Relaxed point defects in BeMg3Li2In2Te8 (P-4)

Each is one defect in a periodic cell, named by the atoms that it adds and removes. Nearby atoms may have rearranged, and its site needn't be the most stable one. Unless it was free, the lattice is the bulk crystal's, which may come from another functional.

Te in place of one In atom (Be4In7Li8Mg12Te33, charge +2, atomic moments summing to 0.6 μB), relaxed in r2SCAN+rVV10:
64
Lattice="-12.6752 0 0 0 -12.6752 0 -6.3376 -6.3376 12.513" pbc="T T T"
Be -6.518 -12.658 0.041
Mg -9.551 -9.492 0
Mg -3.117 -3.205 0.048
Mg -9.577 -3.094 0.05
Be -6.217 -6.356 0.053
Te -4.853 -11.304 1.277
Te -7.769 -7.774 1.346
Te -11.273 -11.178 1.398
Te -1.416 -7.823 1.391
Te -11.254 -4.868 1.383
Te -4.9 -4.827 1.437
Te -1.384 -1.496 1.398
Te -7.796 -1.493 1.454
Li -6.282 -9.533 2.914
In -3.156 -12.741 3.006
In -9.541 -12.631 3.026
Li -12.69 -9.507 2.994
In -9.502 -6.313 3.015
In -3.138 -6.341 3.011
Li -12.642 -3.181 3.029
Li -6.351 -3.177 3.049
Te -11.105 -14.285 4.649
Te -4.775 -14.312 4.623
Te -14.262 -11.042 4.577
Te -7.854 -11.029 4.576
Te -11.112 -7.982 4.586
Te -4.787 -7.959 4.589
Te -14.231 -4.717 4.64
Te -7.918 -4.708 4.637
Mg -12.795 -12.739 6.186
Mg -6.309 -12.65 6.242
Mg -3.232 -9.559 6.195
Mg -9.433 -9.457 6.181
Mg -6.365 -6.354 6.249
Mg -12.553 -6.268 6.2
Mg -9.501 -15.832 6.28
Mg -3.172 -3.171 6.26
Te -10.983 -11.219 7.787
Te -14.326 -7.834 7.817
Te -14.333 -14.237 7.922
Te -7.936 -14.217 7.87
Te -4.7 -11.103 7.916
Te -7.991 -7.9 7.911
Te -11.033 -4.755 7.938
Te -4.713 -4.799 7.861
In -6.32 -15.851 9.484
In -12.695 -15.838 9.514
Li -15.881 -12.695 9.498
Te -12.655 -9.531 9.46
In -6.353 -9.506 9.499
Li -15.893 -6.308 9.544
Li -9.483 -6.315 9.505
Li -9.451 -12.734 9.552
Te -14.214 -17.568 11.116
Te -7.801 -17.59 11.102
Te -17.545 -14.09 11.109
Te -11.181 -14.103 11.112
Te -7.819 -11.256 11.111
Te -17.552 -7.749 11.097
Te -14.195 -11.328 11.229
Te -11.202 -7.655 11.224
Be -19.008 -19.001 12.511
Mg -9.467 -15.834 12.475
Be -6.348 -12.683 12.508

Li in place of one Te atom (Be4In8Li9Mg12Te31, charge +1), relaxed in r2SCAN+rVV10:
64
Lattice="-12.6752 0 0 0 -12.6752 0 -6.3376 -6.3376 12.513" pbc="T T T"
Be -6.354 -6.339 0.004
Mg -9.469 -3.116 0.069
Mg -9.455 -9.685 0.282
Te -4.969 -11.176 1.333
Te -1.464 -7.774 1.345
Te -11.232 -4.86 1.39
Te -4.955 -4.831 1.405
Te -1.47 -1.565 1.384
Te -7.803 -1.35 1.413
Te -7.72 -7.829 1.452
In -9.509 -11.936 2.519
Li -12.447 -12.505 2.804
In -3.324 -12.695 2.941
In -9.469 -6.308 3.013
In -3.156 -6.252 3
Li -6.413 -3.092 2.963
Li -6.256 -9.474 3.077
Li -12.503 -3.146 3.089
Li -12.978 -9.068 3.339
Te -10.89 -14.02 4.405
Te -14.208 -11.158 4.528
Te -4.771 -14.353 4.611
Te -7.784 -11.016 4.642
Te -4.669 -7.944 4.629
Te -14.159 -4.684 4.604
Te -7.887 -4.676 4.625
Te -11.014 -7.939 4.685
Mg -9.503 -15.721 6.167
Mg -12.557 -12.749 6.241
Mg -6.294 -12.675 6.242
Mg -6.313 -6.339 6.219
Mg -15.781 -3.17 6.242
Mg -15.776 -9.53 6.255
Mg -9.401 -9.542 6.271
Mg -12.625 -6.307 6.284
Te -11.05 -4.644 7.849
Te -14.302 -14.181 7.867
Te -7.913 -14.233 7.898
Te -4.591 -11.179 7.903
Te -11.014 -11.12 7.881
Te -14.26 -7.909 7.879
Te -7.925 -7.871 7.901
Te -4.66 -4.793 7.857
In -6.288 -9.555 9.401
Li -9.539 -6.29 9.429
In -6.258 -15.856 9.459
In -12.733 -15.808 9.504
Li -9.487 -12.697 9.497
In -12.661 -9.542 9.495
Li -15.831 -6.351 9.483
Li -15.839 -12.771 9.63
Te -14.182 -17.605 11.116
Te -7.854 -17.536 11.101
Te -11.225 -14.071 11.099
Te -7.736 -11.29 11.065
Te -14.169 -11.228 11.147
Te -17.55 -7.764 11.094
Te -11.15 -7.767 11.059
Te -17.467 -14.296 11.285
Be -6.804 -6.744 12.05
Mg -9.558 -9.636 12.394
Mg -9.572 -15.807 12.507
Be -18.951 -12.703 12.506
Be -12.683 -6.403 12.456

Li in place of one Te atom (Be4In8Li9Mg12Te31, charge +3), relaxed in r2SCAN+rVV10:
64
Lattice="-12.6752 0 0 0 -12.6752 0 -6.3376 -6.3376 12.513" pbc="T T T"
Be -6.383 -12.637 0.063
Mg -3.272 -9.465 0.105
Be -12.686 -6.354 0.061
Be -6.32 -6.28 0.146
Mg -9.603 -3.213 0.078
Te -4.956 -11.216 1.449
Te -1.493 -7.78 1.424
Te -4.874 -4.804 1.429
Te -1.469 -1.559 1.446
Te -7.84 -1.465 1.415
Te -11.289 -4.9 1.457
Te -7.662 -7.759 1.557
In -3.245 -12.728 3.041
Li -12.665 -3.225 3.045
Li -6.348 -3.184 3.01
Li -6.274 -9.53 3.077
Li -12.802 -9.403 3.069
In -9.514 -6.322 3.073
In -3.173 -6.267 3.089
In -9.099 -13.023 3.56
Te -14.212 -11.145 4.587
Te -11.092 -8.03 4.616
Te -11.204 -14.304 4.731
Te -4.818 -14.343 4.685
Te -4.775 -7.928 4.666
Te -14.219 -4.674 4.714
Te -7.911 -4.672 4.663
Te -7.836 -10.964 4.792
Mg -15.798 -9.517 6.177
Mg -12.657 -6.395 6.234
Mg -15.857 -15.846 6.339
Mg -6.366 -6.336 6.288
Mg -9.545 -3.22 6.322
Mg -6.247 -12.659 6.362
Mg -12.76 -12.649 6.431
Mg -9.589 -9.498 6.397
Te -8.059 -14.149 7.896
Te -4.625 -11.068 7.918
Te -14.269 -7.966 7.859
Te -10.984 -4.918 7.935
Te -11.055 -11.165 8.016
Te -8.013 -7.845 7.958
Te -4.711 -4.814 7.988
Te -14.391 -14.251 8.092
In -12.625 -15.987 9.415
In -6.406 -15.759 9.351
In -6.369 -9.525 9.426
In -12.725 -9.551 9.547
Li -15.732 -6.459 9.456
Li -9.551 -12.704 9.668
Li -16.05 -12.621 9.655
Li -9.505 -6.373 9.697
Te -7.757 -11.262 11.118
Te -17.564 -7.731 11.138
Te -14.259 -17.54 11.179
Te -7.785 -17.467 11.22
Li -17.212 -17.323 11.193
Te -11.317 -14.16 11.152
Te -14.207 -11.281 11.222
Te -11.304 -7.774 11.185
Te -17.568 -14.32 11.283
Mg -14.809 -14.776 11.574
Be -6.822 -6.745 12.155
Mg -9.523 -9.544 12.467

Li in place of one Te atom (Be4In8Li9Mg12Te31, charge -1), relaxed in r2SCAN+rVV10:
64
Lattice="-12.6752 0 0 0 -12.6752 0 -6.3376 -6.3376 12.513" pbc="T T T"
Be -0.008 -6.365 0.012
Mg -3.349 -9.334 0.086
Mg -9.663 -10.062 0.168
Te -7.883 -7.911 1.295
Te -11.249 -4.803 1.349
Te -1.679 -1.538 1.312
Te -7.8 -1.383 1.341
Te -5.03 -11.163 1.375
Te -1.43 -7.819 1.449
Te -4.953 -4.899 1.35
Li -12.055 -12.842 2.162
In -9.283 -11.816 2.653
In -9.479 -6.309 2.945
Li -6.422 -3.149 2.88
In -3.367 -12.677 2.989
Li -6.36 -9.4 3.045
In -3.193 -6.289 3.026
Li -12.605 -3.122 3.037
Li -12.6 -9.296 3.135
Te -10.876 -14.013 4.332
Te -14.119 -11.155 4.401
Te -4.817 -14.408 4.589
Te -4.698 -7.974 4.647
Te -7.813 -4.777 4.599
Te -14.219 -4.676 4.612
Te -10.924 -7.968 4.74
Te -7.663 -10.941 4.831
Mg -9.481 -3.092 6.027
Mg -12.535 -12.72 6.153
Mg -15.749 -9.656 6.179
Mg -12.704 -6.384 6.227
Mg -15.817 -15.821 6.288
Mg -6.235 -12.723 6.313
Mg -6.328 -6.426 6.354
Mg -9.198 -9.404 6.499
Te -11.01 -4.74 7.69
Te -14.188 -14.222 7.844
Te -8.016 -14.23 7.83
Te -4.422 -11.372 7.814
Te -11.051 -11.04 7.831
Te -14.393 -7.908 7.875
Te -4.731 -4.725 7.92
Te -7.513 -8.052 8.228
Li -9.514 -6.491 9.22
In -12.566 -15.857 9.424
In -6.432 -15.825 9.496
Li -9.452 -12.584 9.469
In -12.763 -9.553 9.474
Li -15.78 -12.885 9.646
Li -15.98 -6.339 9.605
In -5.378 -9.56 9.929
Te -8.306 -17.388 10.921
Te -14.041 -17.614 11.008
Te -7.614 -11.278 11.005
Te -11.155 -7.824 10.992
Te -11.241 -13.983 11.05
Te -14.28 -11.152 11.187
Te -17.539 -14.375 11.312
Te -17.52 -6.397 12.035
Be -7.142 -6.331 12.164
Mg -9.538 -9.743 12.273
Mg -16.119 -9.138 12.323
Be -12.646 -6.431 12.422
Be -12.801 -12.685 12.48

Li in place of one Te atom (Be4In8Li9Mg12Te31, charge -3), relaxed in r2SCAN+rVV10:
64
Lattice="-12.6752 0 0 0 -12.6752 0 -6.3376 -6.3376 12.513" pbc="T T T"
Be -0.002 -6.34 0
Mg -3.441 -9.39 0.058
Mg -9.508 -9.986 0.218
Te -5.166 -11.151 1.219
Te -7.816 -1.395 1.241
Te -7.851 -7.837 1.346
Te -4.9 -4.901 1.262
Te -1.451 -7.833 1.365
Te -11.271 -4.793 1.371
Te -2.045 -1.307 1.656
Li -12.453 -12.673 2.533
In -9.307 -11.874 2.596
Li -6.4 -3.146 2.749
Li -12.243 -9.246 2.795
Li -12.784 -3.021 2.92
Li -6.366 -9.482 2.999
In -3.184 -6.307 2.987
In -9.458 -6.224 3.005
In -3.895 -11.995 3.814
Te -10.813 -14.106 4.279
Te -13.502 -10.89 4.424
Te -4.66 -8.019 4.6
Te -14.197 -4.744 4.609
Te -7.731 -4.712 4.573
Te -4.958 -14.674 4.665
Te -10.852 -7.972 4.696
Te -7.628 -11.094 4.818
Mg -15.634 -9.877 5.943
Mg -12.325 -12.659 6.135
Mg -9.438 -3.104 6.059
Mg -12.72 -6.5 6.203
Mg -6.259 -6.415 6.287
Mg -15.851 -3.228 6.285
Mg -6.242 -12.929 6.352
Mg -9.152 -9.482 6.421
Te -11.035 -4.788 7.647
Te -14.144 -14.209 7.702
Te -4.435 -11.4 7.753
Te -14.446 -8.024 7.811
Te -10.895 -11.072 7.946
Te -8.044 -14.302 7.989
Te -4.686 -4.845 8.011
Te -7.515 -8.034 8.121
Li -9.514 -6.501 9.196
In -12.637 -15.888 9.352
In -12.747 -9.574 9.433
In -6.414 -15.959 9.579
Li -15.754 -12.909 9.562
Li -9.383 -12.574 9.632
Li -16.176 -6.607 9.724
In -5.338 -9.492 9.8
Te -14.194 -17.664 10.859
Te -11.18 -7.817 10.945
Te -8.315 -17.478 10.986
Te -11.3 -14.02 10.994
Te -7.558 -11.135 11.053
Te -14.297 -11.162 11.156
Te -17.517 -14.394 11.322
Mg -16.197 -9.131 12.345
Te -17.676 -6.516 12.284
Be -12.709 -6.377 12.31
Be -12.801 -12.677 12.443
Mg -9.44 -9.534 12.409
Be -7.304 -6.409 12.438

Li in place of one Te atom (Be4In8Li9Mg12Te31, charge -2, atomic moments summing to 0.6 μB), relaxed in r2SCAN+rVV10:
64
Lattice="-12.6752 0 0 0 -12.6752 0 -6.3376 -6.3376 12.513" pbc="T T T"
Mg -3.375 -9.373 0.08
Mg -9.613 -10.031 0.159
Te -7.869 -7.91 1.316
Te -4.942 -4.904 1.318
Te -11.241 -4.803 1.341
Te -1.643 -1.578 1.253
Te -7.798 -1.364 1.321
Te -5.041 -11.164 1.361
Te -1.442 -7.812 1.407
Li -12.18 -12.748 2.246
In -9.286 -11.799 2.655
Li -6.44 -3.164 2.813
Li -6.345 -9.436 3.038
In -9.483 -6.31 2.991
In -3.189 -6.294 3.013
Li -12.613 -3.102 2.986
In -3.376 -12.748 3.11
Li -12.549 -9.257 3.057
Te -10.871 -14.004 4.321
Te -13.971 -11.044 4.409
Te -4.689 -7.974 4.645
Te -14.222 -4.673 4.602
Te -7.779 -4.742 4.589
Te -4.985 -14.569 4.683
Te -10.953 -7.998 4.75
Te -7.655 -10.959 4.857
Mg -9.454 -3.067 6.014
Mg -12.498 -12.654 6.146
Mg -15.691 -9.661 6.147
Mg -12.724 -6.397 6.224
Mg -3.188 -15.855 6.297
Mg -6.249 -12.763 6.345
Mg -6.31 -6.398 6.343
Mg -9.21 -9.42 6.496
Te -11.008 -4.734 7.652
Te -14.189 -14.209 7.787
Te -4.425 -11.343 7.794
Te -8.038 -14.238 7.886
Te -11.01 -11.055 7.898
Te -14.408 -7.903 7.899
Te -4.703 -4.784 7.985
Te -7.527 -8.029 8.198
Li -9.529 -6.478 9.206
In -12.581 -15.851 9.38
In -6.422 -15.852 9.508
Li -9.46 -12.61 9.52
In -12.76 -9.548 9.485
Li -15.775 -12.871 9.61
Li -16.014 -6.41 9.683
In -5.394 -9.525 9.916
Te -8.298 -17.411 10.918
Te -14.049 -17.614 10.96
Te -11.263 -14.002 11.043
Te -7.603 -11.286 10.974
Te -11.154 -7.813 10.989
Te -14.29 -11.149 11.191
Te -17.525 -14.368 11.298
Te -17.499 -6.342 12.115
Be -7.131 -6.369 12.157
Mg -9.511 -9.728 12.256
Mg -16.144 -9.107 12.339
Be -12.642 -6.385 12.416
Be -12.813 -12.696 12.48
Be -6.338 -12.69 12.508

Mg in place of one Te atom (Be4In8Li8Mg13Te31, charge +2), relaxed in r2SCAN+rVV10:
64
Lattice="-12.6752 0 0 0 -12.6752 0 -6.3376 -6.3376 12.513" pbc="T T T"
Mg -3.224 -9.439 0.001
Be -6.33 -6.302 0.021
Mg -9.47 -3.12 0.053
Te -4.97 -11.154 1.335
Te -1.455 -7.761 1.355
Te -11.234 -4.85 1.377
Te -4.941 -4.824 1.443
Te -1.456 -1.538 1.398
Te -7.826 -1.355 1.436
Te -7.682 -7.776 1.491
In -9.599 -12.138 2.656
Mg -12.356 -12.587 2.857
In -3.372 -12.695 2.955
In -9.512 -6.302 3.028
In -3.158 -6.281 3.026
Li -6.429 -3.106 2.983
Li -6.29 -9.51 3.069
Li -12.55 -3.262 3.115
Li -12.821 -9.197 3.157
Te -14.168 -11.187 4.513
Te -4.795 -14.353 4.624
Te -10.989 -14.239 4.616
Te -7.868 -11.021 4.609
Te -4.69 -7.991 4.613
Te -14.205 -4.702 4.645
Te -7.885 -4.705 4.626
Te -11.062 -7.95 4.667
Mg -6.359 -12.682 6.218
Mg -6.32 -6.378 6.21
Mg -15.81 -15.842 6.263
Mg -15.779 -9.497 6.268
Mg -9.443 -9.52 6.27
Mg -12.659 -6.334 6.285
Mg -9.482 -3.224 6.3
Mg -12.598 -12.794 6.382
Te -4.643 -11.159 7.839
Te -4.682 -4.815 7.845
Te -14.363 -14.214 7.948
Te -7.953 -14.243 7.894
Te -11.015 -11.113 7.9
Te -14.272 -7.919 7.906
Te -7.956 -7.86 7.905
Te -11.062 -4.771 7.936
In -6.278 -15.864 9.416
In -6.307 -9.535 9.386
In -12.703 -15.833 9.505
Li -9.496 -12.702 9.51
In -12.651 -9.529 9.511
Li -15.857 -6.355 9.474
Li -9.498 -6.316 9.528
Li -15.861 -12.648 9.592
Te -14.189 -17.625 11.109
Te -7.817 -17.504 11.139
Te -11.233 -14.066 11.109
Te -7.761 -11.259 11.056
Te -17.547 -7.773 11.084
Te -11.173 -7.758 11.116
Te -17.55 -14.155 11.155
Te -14.155 -11.218 11.156
Be -6.759 -6.714 12.052
Mg -15.572 -15.613 12.352
Mg -9.596 -9.664 12.378
Be -18.997 -12.651 12.512
Be -12.697 -6.384 12.506

Mg in place of one Te atom (Be4In8Li8Mg13Te31, charge +4), relaxed in r2SCAN+rVV10:
64
Lattice="-12.6752 0 0 0 -12.6752 0 -6.3376 -6.3376 12.513" pbc="T T T"
Be -6.236 -6.299 0.001
Mg -3.261 -9.413 0.056
Te -8.042 -1.387 1.263
Te -4.991 -11.169 1.379
Te -1.468 -7.714 1.368
Te -4.906 -4.797 1.401
Te -11.242 -4.727 1.395
Te -7.686 -7.687 1.464
Te -1.438 -1.438 1.476
Mg -11.157 -1.77 1.553
Li -6.389 -3.117 2.875
Li -6.283 -9.439 2.995
Li -12.765 -9.311 3.007
In -3.22 -6.301 3.031
In -3.295 -12.559 3.089
In -9.445 -6.219 3.061
Li -12.851 -3.377 3.196
In -8.706 -12.923 3.667
Te -11.072 -14.145 4.466
Te -14.226 -10.964 4.534
Te -11.072 -7.925 4.54
Te -4.895 -14.251 4.602
Te -4.798 -7.928 4.637
Te -7.874 -4.564 4.618
Te -14.35 -4.753 4.746
Te -7.598 -10.833 4.921
Mg -15.802 -9.413 6.232
Mg -12.654 -6.348 6.244
Mg -6.327 -6.252 6.227
Mg -9.518 -15.826 6.293
Mg -3.276 -15.787 6.252
Mg -12.73 -12.538 6.253
Mg -9.549 -9.382 6.318
Mg -6.11 -12.624 6.526
Te -14.328 -14.179 7.795
Te -7.975 -14.166 7.887
Te -10.998 -11.106 7.858
Te -14.287 -7.843 7.904
Te -7.977 -7.756 7.905
Te -4.718 -4.752 7.924
Te -11.06 -4.748 7.865
Te -4.517 -10.984 8.058
In -12.688 -15.776 9.403
In -12.623 -9.457 9.416
In -6.421 -9.483 9.402
In -6.36 -15.823 9.455
Li -9.513 -12.657 9.522
Li -15.829 -6.284 9.478
Li -9.574 -6.269 9.54
Li -15.813 -12.758 9.554
Te -14.004 -11.326 10.99
Te -14.191 -17.519 11.058
Te -11.205 -14.083 11.072
Te -7.844 -11.173 11.083
Te -11.224 -7.725 11.133
Te -7.904 -17.464 11.153
Te -17.624 -14.069 11.165
Te -17.585 -7.656 11.164
Be -6.864 -6.613 12.121
Mg -15.537 -15.453 12.246
Mg -15.822 -9.768 12.164
Be -12.673 -18.904 12.411
Be -6.435 -12.579 12.489
Mg -9.548 -9.501 12.485

Mg in place of one Te atom (Be4In8Li8Mg13Te31, charge -2), relaxed in r2SCAN+rVV10:
64
Lattice="-12.6752 0 0 0 -12.6752 0 -6.3376 -6.3376 12.513" pbc="T T T"
Mg -3.357 -9.513 0.023
Be -12.666 -6.366 0.02
Mg -9.583 -3.084 0.093
Be -0.548 -0.135 0.093
Mg -9.351 -9.707 0.236
Te -5.125 -11.188 1.261
Te -1.487 -7.837 1.347
Te -4.918 -4.876 1.305
Te -7.801 -1.37 1.337
Te -11.287 -4.859 1.446
Te -7.759 -7.762 1.462
Te -1.967 -1.35 1.7
Mg -12.385 -12.439 2.495
In -9.27 -11.782 2.457
Li -12.288 -9.31 2.655
Li -6.363 -3.117 2.811
Li -6.313 -9.505 3.033
In -3.176 -6.297 2.987
Li -12.771 -3.049 2.977
In -9.461 -6.22 3.091
In -3.813 -12.013 3.825
Te -10.844 -14.082 4.302
Te -13.449 -10.81 4.55
Te -10.96 -7.984 4.603
Te -4.678 -7.98 4.617
Te -14.21 -4.742 4.627
Te -7.772 -4.621 4.593
Te -4.957 -14.6 4.696
Te -7.691 -11.09 4.784
Mg -3.032 -9.854 5.935
Mg -9.485 -15.763 6.134
Mg -12.364 -12.701 6.21
Mg -12.727 -6.491 6.206
Mg -6.288 -6.35 6.24
Mg -9.354 -9.541 6.297
Mg -3.194 -3.226 6.277
Mg -6.289 -12.881 6.372
Te -14.248 -14.17 7.743
Te -11.12 -4.743 7.702
Te -4.548 -11.244 7.829
Te -14.411 -8.067 7.797
Te -7.857 -7.89 7.919
Te -8.026 -14.317 8.034
Te -10.889 -11.144 7.998
Te -4.688 -4.853 7.981
Li -9.586 -6.331 9.328
In -12.744 -15.857 9.396
In -12.706 -9.571 9.44
In -6.027 -9.442 9.523
In -6.378 -15.981 9.597
Li -15.845 -12.83 9.57
Li -15.992 -6.565 9.562
Li -9.431 -12.675 9.675
Te -14.25 -17.654 10.946
Te -11.197 -7.794 10.988
Te -8.06 -17.608 11.111
Te -11.302 -14.1 11.054
Te -14.248 -11.215 11.136
Te -7.684 -11.194 11.119
Te -17.499 -14.341 11.314
Te -17.731 -7.564 11.489
Be -12.719 -6.374 12.36
Be -12.748 -12.68 12.482
Mg -9.482 -9.498 12.475

Mg in place of one Te atom (Be4In8Li8Mg13Te31, charge +3, atomic moments summing to 0.6 μB), relaxed in r2SCAN+rVV10:
64
Lattice="-12.6752 0 0 0 -12.6752 0 -6.3376 -6.3376 12.513" pbc="T T T"
Mg -3.258 -9.414 0.062
Te -4.988 -11.198 1.345
Te -8.119 -1.311 1.265
Te -1.472 -7.695 1.382
Te -4.915 -4.783 1.4
Te -11.221 -4.699 1.36
Te -7.674 -7.674 1.453
Te -1.432 -1.464 1.457
Mg -11.027 -1.637 1.64
Li -6.43 -3.052 2.811
In -3.267 -12.562 3.045
Li -6.326 -9.505 2.966
Li -12.758 -9.278 3.038
In -3.252 -6.304 3.048
In -9.465 -6.209 3.033
Li -12.815 -3.358 3.202
In -8.277 -13.535 4.164
Te -11.185 -14.158 4.473
Te -14.256 -10.945 4.539
Te -4.871 -14.215 4.61
Te -11.055 -7.895 4.577
Te -4.863 -7.935 4.613
Te -7.892 -4.555 4.598
Te -14.356 -4.756 4.738
Te -7.672 -10.885 4.812
Mg -9.615 -15.788 6.219
Mg -12.747 -12.563 6.219
Mg -3.157 -9.374 6.224
Mg -6.375 -6.257 6.233
Mg -3.262 -15.791 6.261
Mg -9.474 -9.423 6.275
Mg -12.651 -6.324 6.266
Mg -6.118 -12.468 6.484
Te -14.345 -14.174 7.825
Te -7.949 -14.165 7.815
Te -11.008 -11.102 7.81
Te -14.283 -7.839 7.907
Te -8.015 -7.748 7.937
Te -4.731 -4.762 7.905
Te -11.043 -4.736 7.885
Te -4.496 -10.945 8.083
In -12.681 -15.77 9.41
In -6.376 -15.819 9.419
In -12.618 -9.492 9.4
In -6.415 -9.454 9.42
Li -9.509 -12.66 9.46
Li -15.848 -6.289 9.49
Li -15.861 -12.757 9.557
Li -9.598 -6.263 9.579
Te -14.02 -11.356 10.967
Te -14.199 -17.507 11.051
Te -7.906 -17.448 11.141
Te -11.183 -14.074 11.066
Te -7.854 -11.18 11.058
Te -11.262 -7.743 11.131
Te -17.65 -14.07 11.152
Te -17.582 -7.665 11.175
Be -6.869 -6.63 12.096
Mg -15.506 -15.398 12.189
Mg -15.681 -9.696 12.245
Be -12.757 -18.966 12.443
Be -12.575 -12.623 12.501
Be -6.419 -12.546 12.499
Mg -9.555 -9.503 12.468

Mg in place of one Te atom (Be4In8Li8Mg13Te31, charge +1, atomic moments summing to 0.4 μB), relaxed in r2SCAN+rVV10:
64
Lattice="-12.6752 0 0 0 -12.6752 0 -6.3376 -6.3376 12.513" pbc="T T T"
Be -12.639 -6.361 0.002
Be -6.383 -6.348 0.014
Mg -9.487 -3.103 0.097
Mg -9.435 -9.663 0.219
Te -4.982 -11.189 1.345
Te -1.484 -7.768 1.354
Te -11.245 -4.868 1.408
Te -4.984 -4.853 1.413
Te -1.595 -1.674 1.396
Te -7.782 -1.355 1.438
Te -7.739 -7.841 1.464
Mg -12.293 -12.459 2.457
In -9.348 -11.868 2.563
In -3.361 -12.758 2.944
In -9.498 -6.329 3.03
In -3.169 -6.259 3.011
Li -6.403 -3.107 2.997
Li -6.257 -9.481 3.08
Li -12.74 -9.222 3.056
Li -12.566 -3.177 3.099
Te -10.914 -14.015 4.384
Te -14.147 -11.168 4.404
Te -4.686 -7.946 4.632
Te -14.205 -4.688 4.631
Te -7.902 -4.697 4.629
Te -4.81 -14.344 4.677
Te -7.736 -10.98 4.739
Te -11.053 -7.981 4.677
Mg -9.506 -15.75 6.176
Mg -12.589 -12.741 6.232
Mg -15.754 -9.539 6.201
Mg -6.325 -6.346 6.248
Mg -6.282 -12.669 6.347
Mg -9.415 -9.515 6.318
Mg -12.67 -6.34 6.263
Mg -15.819 -3.184 6.284
Te -11.093 -4.66 7.818
Te -7.94 -14.261 7.922
Te -14.322 -14.172 7.871
Te -11.038 -11.132 7.883
Te -4.564 -11.125 7.926
Te -14.296 -7.923 7.876
Te -7.928 -7.86 7.943
Te -4.691 -4.802 7.903
Li -9.585 -6.282 9.417
In -6.327 -15.907 9.52
In -12.749 -15.815 9.494
Li -9.506 -12.708 9.507
In -12.703 -9.56 9.49
In -6.25 -9.486 9.473
Li -15.883 -6.399 9.52
Li -15.867 -12.769 9.642
Te -7.729 -11.294 11.045
Te -11.182 -7.785 11.036
Te -14.187 -17.627 11.101
Te -7.932 -17.584 11.113
Te -11.252 -14.08 11.108
Te -14.203 -11.23 11.168
Te -17.587 -7.713 11.223
Te -17.503 -14.303 11.287
Mg -9.62 -9.696 12.339
Be -6.695 -6.55 12.36
Mg -9.577 -15.812 12.506
Be -12.681 -6.414 12.457

Mg in place of one Te atom (Be4In8Li8Mg13Te31, charge -1, atomic moments summing to 0.3 μB), relaxed in r2SCAN+rVV10:
64
Lattice="-12.6752 0 0 0 -12.6752 0 -6.3376 -6.3376 12.513" pbc="T T T"
Be -12.632 -6.386 0.015
Mg -9.485 -3.143 0.027
Mg -3.25 -9.547 0.053
Mg -9.36 -9.654 0.222
Te -4.982 -11.257 1.286
Te -1.452 -7.81 1.383
Te -11.234 -4.869 1.393
Te -4.931 -4.846 1.355
Te -7.865 -1.333 1.36
Te -7.712 -7.786 1.457
Te -1.77 -1.516 1.483
In -9.508 -11.838 2.428
Mg -12.597 -12.566 2.642
Li -12.39 -9.297 2.853
Li -12.696 -3.134 2.932
Li -6.386 -3.045 2.866
Li -6.275 -9.516 3.001
In -9.442 -6.248 3.04
In -3.149 -6.245 3.007
In -4.22 -11.665 4.081
Te -10.918 -14.1 4.344
Te -13.722 -10.913 4.532
Te -4.85 -14.459 4.636
Te -10.957 -7.943 4.646
Te -4.712 -7.888 4.613
Te -14.171 -4.692 4.631
Te -7.834 -4.607 4.595
Te -7.764 -11.124 4.674
Mg -3.149 -9.707 6.062
Mg -15.822 -15.809 6.247
Mg -9.551 -15.794 6.165
Mg -12.425 -12.666 6.231
Mg -12.703 -6.425 6.233
Mg -6.295 -6.274 6.237
Mg -6.35 -12.881 6.348
Mg -9.329 -9.539 6.252
Te -14.237 -14.144 7.807
Te -14.353 -8.041 7.802
Te -11.104 -4.754 7.803
Te -4.643 -11.216 7.924
Te -10.873 -11.123 7.95
Te -7.884 -7.86 7.902
Te -4.639 -4.794 7.916
Te -8.024 -14.353 8.008
In -12.659 -9.565 9.436
Li -9.54 -6.311 9.438
In -12.73 -15.829 9.456
In -6.248 -9.538 9.465
Li -15.87 -6.466 9.464
In -6.32 -15.97 9.558
Li -15.844 -12.803 9.599
Li -9.469 -12.729 9.601
Te -14.221 -17.631 11.015
Te -11.2 -7.792 11.023
Te -11.226 -14.126 11.106
Te -14.16 -11.257 11.114
Te -7.73 -11.296 11.089
Te -7.879 -17.64 11.172
Te -17.574 -7.751 11.173
Te -17.484 -14.318 11.29
Mg -9.526 -9.592 12.4
Be -6.706 -6.72 12.408
Be -12.713 -6.381 12.424
Be -12.675 -12.689 12.501

Be in place of one Te atom (Be5In8Li8Mg12Te31, charge +2), relaxed in r2SCAN+rVV10:
64
Lattice="-12.6752 0 0 0 -12.6752 0 -6.3376 -6.3376 12.513" pbc="T T T"
Be -6.28 -6.283 0.035
Be -6.253 -12.65 0.067
Mg -9.449 -9.472 0.05
Mg -3.195 -9.491 0.066
Mg -3.067 -3.194 0.054
Te -7.733 -1.552 1.32
Te -7.686 -7.79 1.422
Te -1.415 -7.788 1.389
Te -11.256 -4.82 1.41
Te -11.193 -11.133 1.546
Te -4.894 -4.799 1.453
Te -1.322 -1.471 1.455
Te -4.907 -11.165 1.552
In -9.293 -12.677 2.945
In -3.033 -12.651 3.041
In -9.519 -6.364 2.95
In -3.091 -6.263 2.994
Li -12.647 -9.159 3.106
Li -12.544 -3.081 3.119
Li -6.317 -3.126 3.056
Li -6.336 -9.42 3.153
Te -4.663 -14.288 4.632
Te -14.146 -4.685 4.649
Te -8.037 -4.598 4.583
Te -11.036 -14.027 4.744
Te -4.661 -7.917 4.66
Te -14.06 -10.992 4.75
Mg -10.975 -10.827 4.867
Te -10.787 -7.996 4.881
Te -7.916 -10.906 4.955
Mg -6.045 -5.904 5.873
Mg -12.596 -6.347 6.245
Mg -6.11 -12.677 6.346
Mg -15.784 -3.195 6.309
Mg -9.477 -15.715 6.356
Mg -15.765 -9.442 6.376
Mg -12.788 -12.749 6.55
Be -8.74 -10.068 7.116
Te -7.864 -14.156 7.925
Te -10.891 -10.947 7.862
Te -11.029 -4.709 7.892
Te -4.644 -11.024 7.971
Te -14.227 -7.795 7.951
Te -4.708 -4.775 7.958
Te -14.373 -14.29 8.085
In -6.933 -9.581 8.969
Li -9.494 -6.188 9.548
In -12.664 -15.896 9.618
In -6.303 -15.779 9.562
Li -9.483 -12.726 9.565
Li -15.848 -12.576 9.615
In -12.607 -9.337 9.584
Li -15.912 -6.412 9.618
Te -17.851 -7.864 10.868
Te -11.187 -14.089 11.149
Te -7.829 -11.28 11.119
Te -14.061 -11.16 11.127
Te -14.149 -17.643 11.206
Te -7.785 -17.528 11.173
Te -17.481 -14.076 11.181
Te -11.042 -7.694 11.186
Mg -16.026 -9.465 12.302
Be -19.005 -12.639 12.507
Be -6.321 -6.376 12.478
